Relaxed point defects in Hf2CoSi2 (C2/m)

Each is one defect in a periodic cell, named by the atoms that it adds and removes. Nearby atoms may have rearranged, and its site needn't be the most stable one. Unless it was free, the lattice is the bulk crystal's, which may come from another functional.

Cu in place of one Hf atom (Co12CuHf23Si24, net moment 0.1 μB), relaxed in r2SCAN:
60
Lattice="4.4366 0 -8.1907 14.1447 0 -8.2001 0 -11.6458 0" pbc="T T T"
Hf 14.989 -7.776 -13.106
Hf 14.989 -3.87 -13.106
Hf 15.002 0 -13.15
Hf 12.886 -9.717 -11.471
Hf 12.878 -5.823 -11.477
Hf 12.886 -1.929 -11.471
Si 15.69 -9.731 -11.298
Si 10.829 -7.772 -11.283
Si 15.68 -5.823 -11.271
Si 10.829 -3.874 -11.283
Si 15.69 -1.915 -11.298
Si 10.83 0 -11.285
Hf 10.04 -9.712 -9.64
Hf 14.889 -7.789 -9.633
Hf 10.035 -5.823 -9.64
Hf 14.889 -3.857 -9.633
Hf 10.04 -1.934 -9.64
Hf 14.867 0 -9.607
Co 12.046 0 -9.272
Co 7.176 -9.704 -9.244
Co 12.036 -7.775 -9.241
Co 7.177 -5.823 -9.239
Co 12.036 -3.871 -9.241
Co 7.176 -1.942 -9.244
Si 8.188 -7.768 -8.776
Si 13.045 -5.823 -8.78
Si 8.188 -3.878 -8.776
Si 8.189 0 -8.764
Si 13.036 -9.727 -8.746
Si 13.036 -1.918 -8.746
Si 10.385 0 -7.663
Si 5.511 -9.714 -7.613
Si 10.38 -7.772 -7.624
Si 5.527 -5.823 -7.623
Si 10.38 -3.874 -7.624
Si 5.511 -1.932 -7.613
Co 11.397 -9.702 -7.143
Co 6.538 -7.767 -7.147
Co 11.384 -5.823 -7.148
Co 6.538 -3.878 -7.147
Co 11.397 -1.944 -7.143
Co 6.523 0 -7.141
Hf 8.542 -9.71 -6.761
Hf 8.532 -5.823 -6.761
Hf 8.542 -1.935 -6.761
Hf 3.669 -7.736 -6.748
Hf 3.669 -3.91 -6.748
Cu 3.877 0 -6.548
Si 2.916 -9.76 -5.174
Si 2.916 -1.886 -5.174
Si 7.751 -7.771 -5.111
Si 2.888 -5.823 -5.085
Si 7.751 -3.875 -5.111
Si 7.761 0 -5.11
Hf 5.701 -9.722 -4.924
Hf 5.698 -5.823 -4.913
Hf 5.701 -1.924 -4.924
Hf 3.592 -7.795 -3.298
Hf 3.592 -3.851 -3.298
Hf 3.603 0 -3.28

Cu in place of one Co atom (Co11CuHf24Si24, net moment 1.3 μB), relaxed in r2SCAN:
60
Lattice="4.4366 0 -8.1907 14.1447 0 -8.2001 0 -11.6458 0" pbc="T T T"
Hf 15.012 -11.644 -13.115
Hf 14.992 -7.76 -13.113
Hf 14.992 -3.881 -13.113
Hf 12.895 -9.697 -11.458
Hf 12.891 -5.821 -11.477
Hf 12.895 -1.943 -11.458
Si 10.838 -11.643 -11.288
Si 15.692 -9.699 -11.291
Si 10.841 -7.759 -11.276
Si 15.693 -5.82 -11.285
Si 10.841 -3.882 -11.276
Si 15.692 -1.943 -11.291
Hf 14.914 -11.644 -9.641
Hf 10.041 -9.706 -9.645
Hf 14.906 -7.76 -9.645
Hf 10.05 -5.82 -9.636
Hf 14.907 -3.881 -9.644
Hf 10.04 -1.935 -9.645
Co 7.19 -9.683 -9.261
Co 7.189 -1.958 -9.262
Co 12.025 -11.643 -9.247
Co 12.048 -7.762 -9.239
Co 7.187 -5.821 -9.236
Co 12.048 -3.879 -9.239
Si 8.179 -11.644 -8.775
Si 13.053 -9.71 -8.772
Si 8.21 -7.756 -8.773
Si 13.06 -5.821 -8.772
Si 8.21 -3.884 -8.774
Si 13.053 -1.931 -8.772
Si 10.365 -11.644 -7.629
Si 5.517 -9.691 -7.638
Si 10.384 -7.76 -7.626
Si 5.534 -5.821 -7.617
Si 10.384 -3.881 -7.626
Si 5.519 -1.951 -7.638
Co 11.391 -9.708 -7.159
Co 6.551 -7.768 -7.152
Co 11.4 -5.82 -7.157
Co 6.552 -3.873 -7.152
Co 11.391 -1.933 -7.159
Cu 6.51 -11.643 -6.968
Hf 3.671 -11.644 -6.765
Hf 8.551 -9.69 -6.757
Hf 3.677 -7.76 -6.752
Hf 8.538 -5.82 -6.757
Hf 3.678 -3.882 -6.752
Hf 8.55 -1.951 -6.756
Si 2.896 -9.703 -5.111
Si 7.759 -7.761 -5.107
Si 2.898 -5.821 -5.108
Si 7.759 -3.88 -5.107
Si 2.896 -1.939 -5.111
Si 7.832 -11.643 -5.04
Hf 5.696 -9.677 -4.906
Hf 5.703 -5.821 -4.915
Hf 5.697 -1.963 -4.905
Hf 3.6 -11.644 -3.276
Hf 3.601 -7.762 -3.283
Hf 3.601 -3.879 -3.283

Cu in place of one Si atom (Co12CuHf24Si23, net moment 0.2 μB), relaxed in r2SCAN:
60
Lattice="4.4366 0 -8.1907 14.1447 0 -8.2001 0 -11.6458 0" pbc="T T T"
Hf 14.989 -11.643 -13.108
Hf 14.99 -7.757 -13.108
Hf 14.99 -3.884 -13.108
Hf 12.891 -9.698 -11.472
Hf 12.889 -5.82 -11.478
Hf 12.891 -1.943 -11.473
Cu 10.849 -11.643 -11.319
Si 15.681 -9.701 -11.283
Si 10.836 -7.767 -11.279
Si 15.69 -5.821 -11.281
Si 10.836 -3.874 -11.28
Si 15.681 -1.94 -11.283
Hf 10.075 -9.745 -9.654
Hf 10.075 -1.896 -9.654
Hf 14.885 -11.643 -9.642
Hf 14.906 -7.763 -9.636
Hf 10.053 -5.82 -9.636
Hf 14.906 -3.878 -9.636
Co 12.042 -7.757 -9.25
Co 12.042 -3.884 -9.25
Co 12.075 -11.643 -9.165
Co 7.189 -9.704 -9.244
Co 7.197 -5.821 -9.24
Co 7.189 -1.937 -9.244
Si 8.207 -11.643 -8.769
Si 13.057 -9.692 -8.764
Si 8.211 -7.77 -8.769
Si 13.058 -5.821 -8.771
Si 8.211 -3.871 -8.769
Si 13.057 -1.949 -8.764
Si 10.383 -11.643 -7.62
Si 5.539 -9.7 -7.617
Si 10.387 -7.767 -7.627
Si 5.538 -5.821 -7.618
Si 10.387 -3.874 -7.627
Si 5.539 -1.941 -7.618
Co 6.545 -11.643 -7.155
Co 11.399 -5.821 -7.153
Co 11.396 -9.701 -7.141
Co 6.553 -7.758 -7.145
Co 6.553 -3.883 -7.145
Co 11.396 -1.94 -7.142
Hf 8.535 -9.721 -6.75
Hf 8.541 -5.82 -6.761
Hf 8.535 -1.92 -6.75
Hf 3.693 -11.643 -6.733
Hf 3.691 -7.763 -6.749
Hf 3.691 -3.878 -6.749
Si 7.718 -11.644 -5.073
Si 2.894 -9.699 -5.104
Si 7.753 -7.766 -5.112
Si 2.897 -5.821 -5.108
Si 7.753 -3.875 -5.112
Si 2.894 -1.942 -5.104
Hf 5.686 -9.704 -4.912
Hf 5.701 -5.82 -4.912
Hf 5.686 -1.937 -4.912
Hf 3.567 -11.643 -3.286
Hf 3.595 -7.763 -3.283
Hf 3.595 -3.878 -3.283

Cd in place of one Hf atom (CdCo12Hf23Si24), relaxed in r2SCAN:
60
Lattice="4.4366 0 -8.1907 14.1447 0 -8.2001 0 -11.6458 0" pbc="T T T"
Hf 14.981 -7.762 -13.101
Hf 14.981 -3.884 -13.101
Hf 14.992 0 -13.129
Hf 12.881 -9.715 -11.483
Hf 12.879 -5.823 -11.474
Hf 12.881 -1.931 -11.483
Si 15.676 -9.718 -11.28
Si 10.828 -7.764 -11.281
Si 15.683 -5.823 -11.275
Si 10.828 -3.882 -11.281
Si 15.676 -1.928 -11.28
Si 10.822 0 -11.288
Hf 10.046 -9.709 -9.638
Hf 14.89 -7.769 -9.637
Hf 10.042 -5.823 -9.633
Hf 14.89 -3.877 -9.637
Hf 10.046 -1.936 -9.638
Hf 14.873 0 -9.62
Co 7.198 -9.698 -9.255
Co 7.198 -1.948 -9.255
Co 12.062 0 -9.259
Co 12.028 -7.76 -9.243
Co 7.177 -5.823 -9.235
Co 12.028 -3.886 -9.243
Si 13.041 -9.691 -8.784
Si 8.201 -7.761 -8.769
Si 13.051 -5.823 -8.782
Si 8.201 -3.885 -8.769
Si 13.041 -1.955 -8.784
Si 8.195 0 -8.764
Si 10.38 0 -7.655
Si 5.56 -9.668 -7.641
Si 10.381 -7.768 -7.619
Si 5.523 -5.823 -7.622
Si 10.381 -3.878 -7.619
Si 5.56 -1.978 -7.641
Co 6.515 0 -7.158
Co 11.404 -9.693 -7.14
Co 6.557 -7.745 -7.142
Co 11.393 -5.823 -7.149
Co 6.557 -3.901 -7.142
Co 11.404 -1.952 -7.14
Hf 8.546 -9.707 -6.757
Hf 3.674 -7.732 -6.754
Hf 8.539 -5.823 -6.757
Hf 3.674 -3.913 -6.754
Hf 8.546 -1.939 -6.757
Cd 3.775 0 -6.654
Si 2.871 -9.673 -5.106
Si 7.751 -7.764 -5.109
Si 2.889 -5.823 -5.088
Si 7.751 -3.881 -5.109
Si 2.871 -1.973 -5.106
Si 7.745 0 -5.119
Hf 5.7 -9.694 -4.921
Hf 5.698 -5.823 -4.915
Hf 5.7 -1.951 -4.921
Hf 3.594 -7.764 -3.277
Hf 3.594 -3.882 -3.277
Hf 3.596 0 -3.275

Cd in place of one Co atom (CdCo11Hf24Si24, net moment 1.4 μB), relaxed in r2SCAN:
60
Lattice="4.4366 0 -8.1907 14.1447 0 -8.2001 0 -11.6458 0" pbc="T T T"
Hf 17.749 -11.644 -14.978
Hf 17.798 -7.736 -14.952
Hf 17.798 -3.906 -14.953
Hf 15.052 -11.643 -13.112
Hf 14.993 -7.749 -13.11
Hf 14.993 -3.893 -13.11
Hf 12.905 -9.656 -11.45
Hf 12.892 -5.821 -11.473
Hf 12.904 -1.984 -11.451
Si 10.844 -11.643 -11.303
Si 15.704 -9.692 -11.282
Si 10.84 -7.741 -11.278
Si 15.698 -5.821 -11.287
Si 10.84 -3.9 -11.278
Si 15.704 -1.949 -11.282
Hf 14.881 -11.643 -9.666
Hf 10.055 -9.691 -9.654
Hf 14.896 -7.74 -9.66
Hf 14.895 -3.901 -9.66
Hf 10.055 -1.95 -9.654
Hf 10.04 -5.821 -9.636
Co 12.024 -11.643 -9.263
Co 7.179 -9.696 -9.231
Co 12.032 -7.747 -9.244
Co 7.185 -5.821 -9.231
Co 12.032 -3.893 -9.244
Co 7.179 -1.946 -9.232
Si 8.267 -11.644 -8.854
Si 13.024 -9.694 -8.786
Si 8.208 -7.763 -8.773
Si 13.061 -5.82 -8.777
Si 8.207 -3.878 -8.772
Si 13.023 -1.946 -8.786
Si 5.432 -9.585 -7.673
Si 5.432 -2.055 -7.675
Si 10.377 -11.643 -7.631
Si 10.383 -7.748 -7.628
Si 5.53 -5.82 -7.618
Si 10.383 -3.893 -7.627
Co 11.386 -9.7 -7.154
Co 11.402 -5.821 -7.156
Co 11.386 -1.942 -7.154
Co 6.564 -7.753 -7.147
Co 6.564 -3.887 -7.147
Cd 6.502 -11.644 -6.942
Hf 8.537 -5.821 -6.761
Hf 8.613 -9.654 -6.737
Hf 8.614 -1.987 -6.735
Si 2.899 -9.686 -5.109
Si 7.757 -7.749 -5.105
Si 2.897 -5.821 -5.096
Si 7.758 -3.893 -5.104
Si 2.899 -1.956 -5.109
Si 7.96 -11.643 -4.944
Hf 5.682 -9.626 -4.89
Hf 5.697 -5.821 -4.921
Hf 5.684 -2.014 -4.89
Hf 3.613 -11.644 -3.302
Hf 3.605 -7.755 -3.279
Hf 3.604 -3.886 -3.279

Cd in place of one Si atom (CdCo12Hf24Si23, net moment 0.1 μB), relaxed in r2SCAN:
60
Lattice="4.4366 0 -8.1907 14.1447 0 -8.2001 0 -11.6458 0" pbc="T T T"
Hf 14.988 -7.747 -13.108
Hf 14.988 -3.899 -13.108
Hf 14.99 0 -13.112
Hf 12.915 -9.645 -11.495
Hf 12.887 -5.823 -11.472
Hf 12.915 -2.001 -11.495
Si 15.678 -9.692 -11.288
Si 10.834 -7.758 -11.284
Si 15.689 -5.823 -11.28
Si 10.834 -3.888 -11.284
Si 15.678 -1.954 -11.288
Cd 10.801 0 -11.272
Hf 14.873 0 -9.656
Hf 10.039 -9.642 -9.581
Hf 14.9 -7.761 -9.639
Hf 10.045 -5.823 -9.635
Hf 14.9 -3.885 -9.639
Hf 10.039 -2.004 -9.581
Co 7.186 -9.702 -9.248
Co 12.034 -7.75 -9.246
Co 7.184 -5.823 -9.24
Co 12.034 -3.896 -9.246
Co 7.186 -1.944 -9.248
Co 12.109 0 -9.088
Si 13.051 -9.682 -8.774
Si 8.194 -7.757 -8.766
Si 13.061 -5.823 -8.772
Si 8.194 -3.889 -8.766
Si 13.051 -1.964 -8.774
Si 8.208 0 -8.783
Si 5.533 -9.698 -7.638
Si 10.383 -7.751 -7.61
Si 5.528 -5.823 -7.618
Si 10.383 -3.894 -7.61
Si 5.533 -1.948 -7.638
Si 10.376 0 -7.625
Co 11.404 -5.823 -7.152
Co 6.539 0 -7.172
Co 11.391 -9.697 -7.14
Co 6.546 -7.757 -7.146
Co 6.546 -3.888 -7.146
Co 11.391 -1.948 -7.14
Hf 8.534 -9.696 -6.76
Hf 3.686 -7.761 -6.755
Hf 8.537 -5.823 -6.762
Hf 3.686 -3.885 -6.755
Hf 8.534 -1.95 -6.76
Hf 3.702 0 -6.724
Si 2.894 -9.692 -5.107
Si 7.755 -7.747 -5.117
Si 2.896 -5.823 -5.108
Si 7.755 -3.898 -5.117
Si 2.894 -1.953 -5.107
Si 7.78 0 -5.147
Hf 5.686 -9.626 -4.966
Hf 5.686 -2.019 -4.966
Hf 5.697 -5.823 -4.916
Hf 3.592 -7.757 -3.281
Hf 3.592 -3.889 -3.281
Hf 3.494 0 -3.29

Sc in place of one Hf atom (Co12Hf23ScSi24), relaxed in r2SCAN:
60
Lattice="4.4366 0 -8.1907 14.1447 0 -8.2001 0 -11.6458 0" pbc="T T T"
Hf 14.993 -11.644 -13.106
Hf 14.995 -7.762 -13.108
Hf 14.995 -3.879 -13.108
Hf 12.886 -9.705 -11.477
Hf 12.885 -5.821 -11.473
Hf 12.885 -1.937 -11.476
Si 10.828 -11.643 -11.283
Si 15.688 -9.701 -11.28
Si 10.834 -7.759 -11.277
Si 15.688 -5.82 -11.282
Si 10.834 -3.882 -11.277
Si 15.689 -1.94 -11.28
Hf 14.903 -11.643 -9.635
Hf 10.051 -9.704 -9.634
Hf 14.902 -7.761 -9.636
Hf 10.049 -5.82 -9.631
Hf 14.902 -3.88 -9.635
Hf 10.051 -1.937 -9.635
Co 12.052 -11.644 -9.257
Co 7.195 -9.7 -9.239
Co 12.043 -7.759 -9.242
Co 7.186 -5.821 -9.237
Co 12.044 -3.882 -9.242
Co 7.195 -1.942 -9.239
Si 8.206 -11.643 -8.764
Si 13.052 -9.701 -8.769
Si 8.204 -7.759 -8.766
Si 13.058 -5.821 -8.771
Si 8.204 -3.882 -8.766
Si 13.052 -1.94 -8.769
Si 10.397 -11.643 -7.629
Si 5.536 -9.699 -7.618
Si 10.384 -7.758 -7.622
Si 5.53 -5.821 -7.617
Si 10.384 -3.883 -7.622
Si 5.536 -1.942 -7.618
Co 6.544 -11.643 -7.153
Co 11.391 -9.691 -7.146
Co 6.549 -7.758 -7.145
Co 11.402 -5.821 -7.149
Co 6.549 -3.884 -7.145
Co 11.392 -1.95 -7.145
Sc 3.685 -11.643 -6.755
Hf 8.543 -9.702 -6.754
Hf 3.684 -7.76 -6.75
Hf 8.539 -5.82 -6.755
Hf 8.543 -1.939 -6.754
Hf 3.684 -3.881 -6.75
Si 7.751 -11.644 -5.115
Si 2.898 -9.705 -5.108
Si 7.756 -7.76 -5.109
Si 2.9 -5.821 -5.103
Si 7.756 -3.881 -5.109
Si 2.898 -1.936 -5.108
Hf 5.708 -9.693 -4.91
Hf 5.704 -5.821 -4.913
Hf 5.708 -1.948 -4.909
Hf 3.596 -11.643 -3.275
Hf 3.594 -7.758 -3.276
Hf 3.595 -3.883 -3.276

Sc in place of one Co atom (Co11Hf24ScSi24, net moment 1.6 μB), relaxed in r2SCAN:
60
Lattice="4.4366 0 -8.1907 14.1447 0 -8.2001 0 -11.6458 0" pbc="T T T"
Hf 17.784 -11.643 -14.989
Hf 17.78 -7.715 -14.958
Hf 17.781 -3.926 -14.957
Hf 15.056 -11.644 -13.084
Hf 14.99 -7.75 -13.101
Hf 14.991 -3.891 -13.101
Hf 12.89 -5.821 -11.47
Hf 12.927 -9.653 -11.446
Hf 12.927 -1.987 -11.446
Si 10.861 -11.643 -11.287
Si 15.725 -9.693 -11.265
Si 10.834 -7.746 -11.287
Si 15.697 -5.821 -11.282
Si 10.834 -3.894 -11.287
Si 15.725 -1.948 -11.265
Hf 14.841 -11.643 -9.679
Hf 10.067 -9.689 -9.65
Hf 14.889 -7.739 -9.656
Hf 14.889 -3.903 -9.656
Hf 10.067 -1.952 -9.65
Hf 10.031 -5.82 -9.643
Co 12.049 -11.644 -9.261
Co 7.17 -9.722 -9.2
Co 12.01 -7.728 -9.25
Co 7.186 -5.821 -9.23
Co 12.01 -3.913 -9.25
Co 7.171 -1.919 -9.2
Si 8.321 -11.643 -8.871
Si 12.995 -9.668 -8.797
Si 8.195 -7.777 -8.77
Si 13.059 -5.821 -8.78
Si 8.195 -3.865 -8.77
Si 12.995 -1.973 -8.797
Si 5.392 -9.583 -7.683
Si 5.392 -2.058 -7.683
Si 10.413 -11.643 -7.635
Si 10.374 -7.747 -7.627
Si 5.533 -5.821 -7.616
Si 10.374 -3.894 -7.627
Co 11.391 -5.82 -7.15
Sc 6.546 -11.643 -7.073
Co 11.393 -9.692 -7.142
Co 6.565 -7.762 -7.135
Co 6.565 -3.88 -7.135
Co 11.392 -1.949 -7.142
Hf 8.526 -5.82 -6.766
Hf 8.634 -9.661 -6.717
Hf 8.633 -1.98 -6.717
Si 2.902 -9.678 -5.106
Si 7.758 -7.747 -5.098
Si 2.898 -5.821 -5.084
Si 7.758 -3.894 -5.098
Si 2.902 -1.963 -5.106
Si 7.916 -11.643 -4.959
Hf 5.7 -9.66 -4.91
Hf 5.691 -5.82 -4.926
Hf 5.7 -1.981 -4.91
Hf 3.62 -11.644 -3.296
Hf 3.607 -7.76 -3.279
Hf 3.607 -3.882 -3.279

Sc in place of one Si atom (Co12Hf24ScSi23, net moment 2 μB), relaxed in r2SCAN:
60
Lattice="4.4366 0 -8.1907 14.1447 0 -8.2001 0 -11.6458 0" pbc="T T T"
Hf 17.78 0 -14.976
Hf 14.993 -7.738 -13.126
Hf 14.993 -3.907 -13.126
Hf 15 0 -13.122
Hf 12.884 -9.687 -11.478
Hf 12.896 -5.823 -11.471
Hf 12.884 -1.959 -11.478
Si 15.668 -9.694 -11.33
Si 10.842 -7.755 -11.275
Si 15.708 -5.823 -11.291
Si 10.842 -3.891 -11.275
Si 15.668 -1.951 -11.33
Si 10.837 0 -11.278
Hf 14.894 -7.762 -9.658
Hf 14.894 -3.884 -9.658
Hf 14.772 0 -9.719
Hf 10.04 -9.685 -9.641
Hf 10.067 -5.823 -9.644
Hf 10.04 -1.961 -9.641
Co 7.213 -9.543 -9.415
Co 7.213 -2.103 -9.415
Co 12.06 -7.76 -9.244
Co 7.188 -5.823 -9.247
Co 12.06 -3.886 -9.244
Co 12.018 0 -9.249
Si 13.069 -9.7 -8.773
Si 13.071 -5.823 -8.775
Si 13.069 -1.946 -8.773
Si 8.242 -7.726 -8.748
Si 8.242 -3.92 -8.748
Sc 7.734 0 -8.516
Si 5.662 -9.759 -7.699
Si 5.662 -1.887 -7.699
Si 10.415 -7.753 -7.629
Si 5.539 -5.823 -7.632
Si 10.415 -3.893 -7.629
Si 10.333 0 -7.635
Co 11.415 -9.702 -7.158
Co 6.551 -7.757 -7.153
Co 11.422 -5.823 -7.164
Co 6.551 -3.889 -7.153
Co 11.415 -1.943 -7.158
Hf 3.711 -7.761 -6.766
Hf 3.711 -3.885 -6.766
Hf 8.597 -9.603 -6.685
Hf 8.557 -5.823 -6.748
Hf 8.597 -2.043 -6.685
Co 6.197 0 -6.628
Si 2.905 -9.683 -5.119
Si 7.751 -7.729 -5.094
Si 2.91 -5.823 -5.124
Si 7.751 -3.916 -5.094
Si 2.905 -1.963 -5.119
Si 7.814 0 -5.084
Hf 5.709 -9.664 -4.932
Hf 5.701 -5.823 -4.924
Hf 5.709 -1.982 -4.932
Hf 3.612 -7.746 -3.283
Hf 3.612 -3.9 -3.283
Hf 3.575 0 -3.283

P in place of one Hf atom (Co12Hf23PSi24), relaxed in r2SCAN:
60
Lattice="4.4366 0 -8.1907 14.1447 0 -8.2001 0 -11.6458 0" pbc="T T T"
Hf 15.035 -11.643 -13.095
Hf 14.961 -7.757 -13.115
Hf 14.961 -3.885 -13.115
Hf 12.933 -9.609 -11.477
Hf 12.855 -5.821 -11.478
Hf 12.933 -2.033 -11.477
Si 15.733 -9.711 -11.253
Si 10.791 -7.777 -11.272
Si 15.647 -5.821 -11.296
Si 10.791 -3.864 -11.272
Si 15.733 -1.93 -11.253
Si 11.229 -11.643 -11.219
Hf 9.948 -9.786 -9.722
Hf 9.948 -1.855 -9.723
Hf 14.89 -7.759 -9.636
Hf 10.03 -5.821 -9.647
Hf 14.89 -3.882 -9.636
Co 12.017 -7.774 -9.252
Co 12.017 -3.867 -9.252
Co 12.071 -11.643 -9.167
Co 7.149 -5.821 -9.246
Co 7.124 -9.663 -9.142
Co 7.124 -1.978 -9.142
Si 8.08 -11.643 -8.849
Si 13.05 -9.698 -8.755
Si 8.184 -7.75 -8.777
Si 13.026 -5.821 -8.777
Si 8.184 -3.892 -8.777
Si 13.05 -1.943 -8.755
Si 10.339 -11.643 -7.647
Si 5.494 -9.705 -7.566
Si 10.359 -7.763 -7.648
Si 5.496 -5.821 -7.61
Si 10.359 -3.878 -7.648
Si 5.494 -1.936 -7.566
Co 11.353 -9.698 -7.193
Co 11.373 -5.821 -7.162
Co 11.353 -1.943 -7.193
Co 6.531 -11.643 -7.09
Co 6.515 -7.76 -7.143
Co 6.515 -3.881 -7.143
Hf 8.531 -9.686 -6.766
Hf 8.524 -5.821 -6.773
Hf 8.532 -1.955 -6.767
Hf 3.651 -11.644 -6.733
Hf 3.656 -7.774 -6.738
Hf 3.655 -3.867 -6.738
Si 7.85 -11.644 -5.126
Si 2.832 -9.708 -5.098
Si 7.718 -7.751 -5.119
Si 2.865 -5.821 -5.132
Si 7.718 -3.89 -5.119
Si 2.832 -1.933 -5.099
Hf 5.715 -9.763 -4.864
Hf 5.672 -5.82 -4.91
Hf 5.715 -1.878 -4.864
P 4.596 -11.644 -3.407
Hf 3.565 -7.67 -3.29
Hf 3.565 -3.971 -3.29
Hf 0.783 -11.643 -1.415

P in place of one Co atom (Co11Hf24PSi24, net moment 1.4 μB), relaxed in r2SCAN:
60
Lattice="4.4366 0 -8.1907 14.1447 0 -8.2001 0 -11.6458 0" pbc="T T T"
Hf 15.026 -11.643 -13.135
Hf 14.992 -7.758 -13.129
Hf 14.992 -3.883 -13.129
Hf 12.888 -5.821 -11.496
Hf 12.914 -9.618 -11.422
Hf 12.914 -2.023 -11.422
Si 15.701 -9.691 -11.316
Si 10.83 -7.758 -11.287
Si 15.706 -5.82 -11.311
Si 10.83 -3.884 -11.287
Si 15.701 -1.95 -11.316
Si 10.834 -11.643 -11.208
Hf 14.911 -11.644 -9.674
Hf 14.904 -7.744 -9.674
Hf 14.904 -3.897 -9.674
Hf 10.024 -9.687 -9.625
Hf 10.039 -5.821 -9.64
Hf 10.024 -1.954 -9.625
Co 7.199 -9.674 -9.326
Co 7.194 -5.821 -9.25
Co 7.199 -1.967 -9.327
Co 12.019 -11.643 -9.208
Co 12.029 -7.757 -9.239
Co 12.028 -3.885 -9.239
Si 8.12 -11.644 -8.813
Si 13.043 -9.705 -8.768
Si 8.199 -7.766 -8.777
Si 13.051 -5.82 -8.788
Si 8.199 -3.875 -8.778
Si 13.043 -1.936 -8.768
Si 5.566 -9.712 -7.719
Si 5.567 -1.929 -7.719
Si 10.349 -11.643 -7.633
Si 10.364 -7.776 -7.623
Si 5.539 -5.821 -7.634
Si 10.364 -3.865 -7.623
Co 11.394 -9.714 -7.157
Co 6.539 -7.79 -7.163
Co 11.384 -5.82 -7.175
Co 6.539 -3.851 -7.163
Co 11.394 -1.927 -7.157
Hf 3.765 -11.644 -6.791
Hf 3.693 -7.775 -6.776
Hf 8.526 -5.821 -6.766
Hf 3.693 -3.866 -6.776
Hf 8.479 -9.791 -6.747
Hf 8.479 -1.85 -6.747
P 6.469 -11.643 -6.526
Si 2.909 -9.716 -5.13
Si 7.756 -7.775 -5.128
Si 2.909 -5.821 -5.143
Si 7.756 -3.866 -5.128
Si 2.909 -1.925 -5.129
Hf 5.714 -9.728 -4.909
Hf 5.704 -5.821 -4.935
Hf 5.714 -1.913 -4.909
Si 7.957 -11.643 -4.803
Hf 3.594 -11.643 -3.266
Hf 3.605 -7.761 -3.303
Hf 3.605 -3.88 -3.303

P in place of one Si atom (Co12Hf24PSi23), relaxed in r2SCAN:
60
Lattice="4.4366 0 -8.1907 14.1447 0 -8.2001 0 -11.6458 0" pbc="T T T"
Hf 14.991 -7.767 -13.111
Hf 14.991 -3.879 -13.111
Hf 14.989 0 -13.111
Hf 12.878 -9.726 -11.473
Hf 12.881 -5.823 -11.475
Hf 12.878 -1.92 -11.473
Si 15.686 -9.707 -11.283
Si 10.83 -7.773 -11.278
Si 15.685 -5.823 -11.284
Si 10.83 -3.873 -11.278
Si 15.686 -1.939 -11.283
P 10.799 0 -11.281
Hf 10.045 -9.723 -9.641
Hf 14.898 -7.765 -9.64
Hf 10.047 -5.823 -9.638
Hf 14.898 -3.881 -9.64
Hf 10.045 -1.923 -9.641
Hf 14.905 0 -9.634
Co 12.021 0 -9.285
Co 7.187 -9.705 -9.237
Co 12.042 -7.769 -9.241
Co 7.187 -5.823 -9.238
Co 12.042 -3.877 -9.241
Co 7.187 -1.94 -9.237
Si 13.054 -9.712 -8.775
Si 8.203 -7.765 -8.767
Si 13.053 -5.823 -8.77
Si 8.203 -3.881 -8.767
Si 13.054 -1.934 -8.775
Si 8.193 0 -8.756
Si 5.525 -9.709 -7.616
Si 10.381 -7.765 -7.626
Si 5.527 -5.823 -7.618
Si 10.381 -3.881 -7.626
Si 5.525 -1.937 -7.616
Si 10.382 0 -7.62
Co 11.397 -9.706 -7.156
Co 11.394 -5.823 -7.152
Co 11.397 -1.94 -7.156
Co 6.539 -7.767 -7.149
Co 6.539 -3.879 -7.149
Co 6.543 0 -7.129
Hf 8.538 -9.697 -6.755
Hf 8.537 -5.823 -6.754
Hf 8.538 -1.948 -6.755
Hf 3.674 0 -6.761
Hf 3.682 -7.767 -6.75
Hf 3.682 -3.879 -6.75
Si 2.899 -9.711 -5.105
Si 7.749 -7.767 -5.108
Si 2.899 -5.823 -5.106
Si 7.749 -3.879 -5.108
Si 2.899 -1.935 -5.105
Si 7.773 0 -5.127
Hf 5.704 -9.73 -4.909
Hf 5.701 -5.823 -4.913
Hf 5.704 -1.916 -4.909
Hf 3.594 -7.77 -3.279
Hf 3.594 -3.876 -3.279
Hf 3.602 0 -3.272

Zr in place of one Hf atom (Co12Hf23Si24Zr), relaxed in r2SCAN:
60
Lattice="4.4366 0 -8.1907 14.1447 0 -8.2001 0 -11.6458 0" pbc="T T T"
Hf 14.989 -7.758 -13.112
Hf 14.989 -3.887 -13.112
Hf 14.988 0 -13.113
Hf 12.883 -9.701 -11.477
Hf 12.881 -5.823 -11.475
Hf 12.883 -1.944 -11.477
Si 15.681 -9.7 -11.285
Si 10.83 -7.764 -11.279
Si 15.685 -5.823 -11.284
Si 10.83 -3.882 -11.279
Si 15.681 -1.946 -11.285
Si 10.842 0 -11.279
Hf 10.048 -9.704 -9.632
Hf 14.899 -7.762 -9.639
Hf 10.045 -5.823 -9.636
Hf 14.899 -3.884 -9.639
Hf 10.048 -1.941 -9.632
Hf 14.897 0 -9.639
Co 7.184 -9.702 -9.232
Co 12.04 -7.763 -9.243
Co 7.187 -5.823 -9.239
Co 12.04 -3.883 -9.243
Co 7.184 -1.944 -9.232
Co 12.042 0 -9.24
Si 13.055 -9.703 -8.773
Si 8.201 -7.763 -8.767
Si 13.054 -5.823 -8.772
Si 8.201 -3.883 -8.767
Si 13.055 -1.943 -8.773
Si 8.198 0 -8.757
Si 5.525 -9.704 -7.618
Si 10.381 -7.762 -7.624
Si 5.529 -5.823 -7.619
Si 10.381 -3.884 -7.624
Si 5.525 -1.942 -7.618
Si 10.381 0 -7.623
Co 11.394 -9.704 -7.155
Co 11.396 -5.823 -7.152
Co 11.394 -1.942 -7.155
Co 6.541 -7.764 -7.148
Co 6.541 -3.882 -7.148
Co 6.537 0 -7.143
Hf 8.537 -9.703 -6.754
Hf 3.682 -7.76 -6.753
Hf 8.536 -5.823 -6.757
Hf 3.682 -3.886 -6.753
Hf 8.537 -1.943 -6.754
Hf 3.68 0 -6.756
Si 2.893 -9.698 -5.113
Si 7.751 -7.762 -5.112
Si 2.898 -5.823 -5.106
Si 7.751 -3.884 -5.112
Si 2.893 -1.948 -5.113
Si 7.755 0 -5.111
Hf 5.704 -9.703 -4.917
Hf 5.7 -5.823 -4.916
Hf 5.704 -1.943 -4.917
Hf 3.59 -7.765 -3.28
Hf 3.59 -3.881 -3.28
Zr 3.59 0 -3.28
